Relaxed crystal structures

Hg2Tl2Te (R-3m), relaxed in optB86b-vdW:
{"group": "R-3m", "cell": {"a": 5.161, "c": 20.3}, "sites": [["Hg", "6c", 0, 0, 0.1915], ["Tl", "6c", 0, 0, 0.403], ["Te", "3a", 0, 0, 0]]}

Sn2Te2Se (R-3m), relaxed in optB86b-vdW:
{"group": "R-3m", "cell": {"a": 4.208, "c": 28.988}, "sites": [["Sn", "6c", 0, 0, 0.3942], ["Te", "6c", 0, 0, 0.2135], ["Se", "3a", 0, 0, 0]]}

Hg2In2Te (R-3m), relaxed in optB86b-vdW:
{"group": "R-3m", "cell": {"a": 4.42, "c": 25.97}, "sites": [["Hg", "6c", 0, 0, 0.198], ["In", "6c", 0, 0, 0.4035], ["Te", "3a", 0, 0, 0]]}
